Relaxed crystal structures

Cs2BaSnTe4 (I-4), relaxed in r2SCAN+rVV10:
{"group": "I-4", "cell": {"a": 9.2, "c": 9.445}, "sites": [["Cs", "2a", 0, 0, 0], ["Cs", "2c", 0, 0.5, 0.25], ["Ba", "2b", 0, 0, 0.5], ["Sn", "2d", 0, 0.5, 0.75], ["Te", "8g", 0.1686, 0.3054, 0.6015]]}

Cs4SnTe2Se (Cm), relaxed in r2SCAN+rVV10:
{"group": "Cm", "cell": {"a": 10.493, "b": 11.371, "c": 7.265, "beta": 64.67}, "sites": [["Sn", "2a", 0.025, 0, 0.025], ["Se", "2a", 0.7491, 0, 0.186], ["Te", "4b", 0.1079, 0.1994, 0.7482], ["Cs", "2a", 0.8325, 0, 0.6508], ["Cs", "2a", 0.4371, 0, 0.6224], ["Cs", "4b", 0.2633, 0.202, 0.1657]]}

Cs4SnTe3 (R3m), relaxed in r2SCAN+rVV10:
{"group": "R3m", "cell": {"a": 10.285, "c": 14.901}, "sites": [["Cs", "3a", 0, 0, 0], ["Cs", "9b", 0.1524, 0.8476, 0.2946], ["Sn", "3a", 0, 0, 0.7336], ["Te", "9b", 0.1482, 0.8518, 0.8069]]}

Fr4SnTe2Se (Cm), relaxed in r2SCAN+rVV10:
{"group": "Cm", "cell": {"a": 10.642, "b": 11.419, "c": 7.416, "beta": 64.63}, "sites": [["Sn", "2a", 0.025, 0, 0.025], ["Se", "2a", 0.7524, 0, 0.1786], ["Te", "4b", 0.1091, 0.1989, 0.7542], ["Fr", "2a", 0.8364, 0, 0.6471], ["Fr", "2a", 0.4411, 0, 0.6213], ["Fr", "4b", 0.2672, 0.1977, 0.172]]}

Fr4SnPo2Se (Cm), relaxed in r2SCAN+rVV10:
{"group": "Cm", "cell": {"a": 10.914, "b": 11.561, "c": 7.492, "beta": 64.15}, "sites": [["Sn", "2a", 0.025, 0, 0.025], ["Se", "2a", 0.7592, 0, 0.1802], ["Po", "4b", 0.1107, 0.2024, 0.7465], ["Fr", "2a", 0.8372, 0, 0.6477], ["Fr", "2a", 0.4425, 0, 0.6062], ["Fr", "4b", 0.2627, 0.2005, 0.1618]]}

Fr4SnBi2Te (Cm), relaxed in r2SCAN+rVV10:
{"group": "Cm", "cell": {"a": 11.716, "b": 11.679, "c": 7.743, "beta": 61.8}, "sites": [["Sn", "2a", 0.022, 0, 0.943], ["Te", "2a", 0.7626, 0, 0.2421], ["Bi", "4b", 0.1119, 0.2165, 0.7935], ["Fr", "2a", 0.8055, 0, 0.7014], ["Fr", "2a", 0.4222, 0, 0.6333], ["Fr", "4b", 0.2499, 0.1899, 0.2011]]}

Fr4SnPo2Se (C2/c), relaxed in r2SCAN+rVV10:
{"group": "I2/a", "cell": {"a": 10.756, "b": 13.747, "c": 21.763, "beta": 96.3}, "sites": [["Sn", "8f", 0.0388, 0.1809, 0.9121], ["Se", "8f", 0.9534, 0.2824, 1.0002], ["Po", "8f", 0.1102, 0.3421, 0.8294], ["Po", "8f", 0.8036, 0.1124, 0.8313], ["Fr", "4e", 0.25, 0.9376, 0], ["Fr", "4e", 0.25, 0.4118, 0], ["Fr", "8f", 0.0909, 0.0741, 0.7449], ["Fr", "8f", 0.4216, 0.1563, 0.8611], ["Fr", "8f", 0.2488, 0.6298, 0.8716]]}

Fr4SnPo2Se (Cmc21), relaxed in r2SCAN+rVV10:
{"group": "Cmc2_1", "cell": {"a": 11.581, "b": 10.862, "c": 13.554}, "sites": [["Sn", "4a", 0, 0.3531, 0.0125], ["Se", "4a", 0, 0.134, 0.0938], ["Po", "8b", 0.2009, 0.3538, 0.8743], ["Fr", "4a", 0, 0.0511, 0.8302], ["Fr", "4a", 0, 0.649, 0.8055], ["Fr", "8b", 0.2005, 0.6333, 0.0827]]}
